Relaxed surfaces of PdSnLi4 (P3m1)

Miller indices refer to the conventional cell with roughly a = 4.5 Å, c = 5.4 Å. A slab's termination, or an adsorbate's site, needn't be the most stable one. Unless it was free, the lattice is the bulk crystal's, which may come from another functional.

A (0001) slab (8 Li, 2 Pd and 2 Sn atoms), relaxed in RPBE with the first 8 atoms held:
12
Lattice="4.6166 0 0 -2.3083 3.9981 0 0 0 24.4356" pbc="T T F"
Li 0 2.665 5.819
Li 2.308 1.333 6.975
Pd 0 0 7.692
Sn 0 2.665 8.547
Li 2.308 1.333 9.48
Li 0 0 10.42
Li 0 2.665 11.515
Li 2.308 1.333 12.557
Pd 0 0 13.332
Sn 0 2.665 14.289
Li 2.308 1.333 15.024
Li 0 0 15.886

A (0001) slab with H added as an adsorbate (1 H, 24 Li, 6 Pd and 6 Sn atoms), relaxed in RPBE with the first 24 atoms held:
37
Lattice="0 7.9962 0 -6.9249 3.9981 0 0 0 24.4356" pbc="T T F"
Li 0 0 6.049
Li -2.308 3.998 6.049
Li -4.617 7.996 6.049
Li -2.308 1.333 6.912
Li -4.617 5.331 6.912
Li 0 5.331 6.912
Sn -4.617 2.665 7.647
Sn 0 2.665 7.647
Sn -2.308 6.663 7.647
Pd 0 0 8.604
Pd -2.308 3.998 8.604
Pd -4.617 7.996 8.604
Li -2.308 1.333 9.378
Li -4.617 5.331 9.378
Li 0 5.331 9.378
Li -4.617 2.665 10.42
Li 0 2.665 10.42
Li -2.308 6.663 10.42
Li 0 0 11.515
Li -2.308 3.998 11.515
Li -4.617 7.996 11.515
Li -2.308 1.333 12.455
Li -4.617 5.331 12.455
Li 0 5.331 12.455
Sn -0.034 2.685 13.527
Sn -2.274 6.683 13.527
Sn -4.617 10.622 13.527
Pd -6.892 4.017 14.153
Pd -2.341 4.017 14.153
Pd -4.617 7.959 14.153
Li -4.617 5.331 14.764
Li -2.308 1.333 15.065
Li 0 5.331 15.065
Li -4.617 3.451 16.253
Li -6.244 6.271 16.253
Li -2.989 6.271 16.253
H -4.617 5.331 16.671

A (0001) slab with H added as an adsorbate (1 H, 24 Li, 6 Pd and 6 Sn atoms), relaxed in RPBE with the first 24 atoms held:
37
Lattice="0 7.9962 0 -6.9249 3.9981 0 0 0 24.4356" pbc="T T F"
Li 0 0 6.049
Li -2.308 3.998 6.049
Li -4.617 7.996 6.049
Li -2.308 1.333 6.912
Li -4.617 5.331 6.912
Li 0 5.331 6.912
Sn -4.617 2.665 7.647
Sn 0 2.665 7.647
Sn -2.308 6.663 7.647
Pd 0 0 8.604
Pd -2.308 3.998 8.604
Pd -4.617 7.996 8.604
Li -2.308 1.333 9.378
Li -4.617 5.331 9.378
Li 0 5.331 9.378
Li -4.617 2.665 10.42
Li 0 2.665 10.42
Li -2.308 6.663 10.42
Li 0 0 11.515
Li -2.308 3.998 11.515
Li -4.617 7.996 11.515
Li -2.308 1.333 12.455
Li -4.617 5.331 12.455
Li 0 5.331 12.455
Sn -0.034 2.646 13.348
Sn -4.655 10.634 13.346
Sn -2.278 6.685 13.365
Pd -2.355 4.004 14.144
Pd -4.634 7.953 14.177
Pd -0.061 7.961 14.573
Li -0.034 5.145 14.982
Li -4.616 5.315 14.964
Li -2.473 9.416 14.981
Li -4.952 2.884 16.084
H -6.163 4.43 16.073
Li -6.848 6.269 16.084
Li -2.239 6.747 16.078

A (0001) slab with S added as an adsorbate (24 Li, 6 Pd, 1 S and 6 Sn atoms), relaxed in RPBE with the first 24 atoms held:
37
Lattice="0 7.9962 0 -6.9249 3.9981 0 0 0 24.4356" pbc="T T F"
Li 0 0 6.049
Li -2.308 3.998 6.049
Li -4.617 7.996 6.049
Li -2.308 1.333 6.912
Li -4.617 5.331 6.912
Li 0 5.331 6.912
Sn -4.617 2.665 7.647
Sn 0 2.665 7.647
Sn -2.308 6.663 7.647
Pd 0 0 8.604
Pd -2.308 3.998 8.604
Pd -4.617 7.996 8.604
Li -2.308 1.333 9.378
Li -4.617 5.331 9.378
Li 0 5.331 9.378
Li -4.617 2.665 10.42
Li 0 2.665 10.42
Li -2.308 6.663 10.42
Li 0 0 11.515
Li -2.308 3.998 11.515
Li -4.617 7.996 11.515
Li -2.308 1.333 12.455
Li -4.617 5.331 12.455
Li 0 5.331 12.455
Sn -0.009 2.67 13.488
Sn -2.299 6.669 13.488
Sn -4.617 10.651 13.488
Pd 0 0 14.073
Pd -2.309 3.998 14.073
Pd -4.617 7.996 14.073
Li -2.308 1.333 14.981
Li -4.617 5.331 14.951
Li 0 5.331 14.981
Li -4.617 3.262 16.399
Li -6.408 6.365 16.399
Li -2.825 6.365 16.399
S -4.617 5.331 17.319

A (0001) slab with S added as an adsorbate (24 Li, 6 Pd, 1 S and 6 Sn atoms), relaxed in RPBE with the first 24 atoms held:
37
Lattice="0 7.9962 0 -6.9249 3.9981 0 0 0 24.4356" pbc="T T F"
Li 0 0 6.049
Li -2.308 3.998 6.049
Li -4.617 7.996 6.049
Li -2.308 1.333 6.912
Li -4.617 5.331 6.912
Li 0 5.331 6.912
Sn -4.617 2.665 7.647
Sn 0 2.665 7.647
Sn -2.308 6.663 7.647
Pd 0 0 8.604
Pd -2.308 3.998 8.604
Pd -4.617 7.996 8.604
Li -2.308 1.333 9.378
Li -4.617 5.331 9.378
Li 0 5.331 9.378
Li -4.617 2.665 10.42
Li 0 2.665 10.42
Li -2.308 6.663 10.42
Li 0 0 11.515
Li -2.308 3.998 11.515
Li -4.617 7.996 11.515
Li -2.308 1.333 12.455
Li -4.617 5.331 12.455
Li 0 5.331 12.455
Sn -0.019 2.64 13.334
Sn -4.648 10.658 13.334
Sn -2.32 6.657 13.686
Pd -2.334 3.936 14.084
Pd -4.684 8.005 14.084
Pd -6.92 4.001 14.24
Li -0.043 5.196 14.893
Li -2.446 9.359 14.893
Li -4.57 5.358 15.255
Li -4.812 2.789 16.134
Li -6.915 6.433 16.134
Li -1.162 7.325 16.518
S -6.128 4.458 16.958

A (0001) slab (24 Li, 6 Pd and 6 Sn atoms), relaxed in RPBE with the first 24 atoms held:
36
Lattice="0 7.9962 0 -6.9249 3.9981 0 0 0 24.4356" pbc="T T F"
Li 0 0 6.049
Li -2.308 3.998 6.049
Li -4.617 7.996 6.049
Li -2.308 1.333 6.912
Li -4.617 5.331 6.912
Li 0 5.331 6.912
Sn -4.617 2.665 7.647
Sn 0 2.665 7.647
Sn -2.308 6.663 7.647
Pd 0 0 8.604
Pd -2.308 3.998 8.604
Pd -4.617 7.996 8.604
Li -2.308 1.333 9.378
Li -4.617 5.331 9.378
Li 0 5.331 9.378
Li -4.617 2.665 10.42
Li 0 2.665 10.42
Li -2.308 6.663 10.42
Li 0 0 11.515
Li -2.308 3.998 11.515
Li -4.617 7.996 11.515
Li -2.308 1.333 12.455
Li -4.617 5.331 12.455
Li 0 5.331 12.455
Sn -0.002 2.666 13.404
Sn -2.307 6.664 13.404
Sn -4.617 10.66 13.404
Pd -6.922 4 14.234
Pd -2.311 4 14.234
Pd -4.617 7.993 14.234
Li -2.308 1.333 14.968
Li -4.617 5.331 14.966
Li 0 5.331 14.968
Li -4.617 2.667 16.14
Li -6.924 6.663 16.14
Li -2.31 6.663 16.14
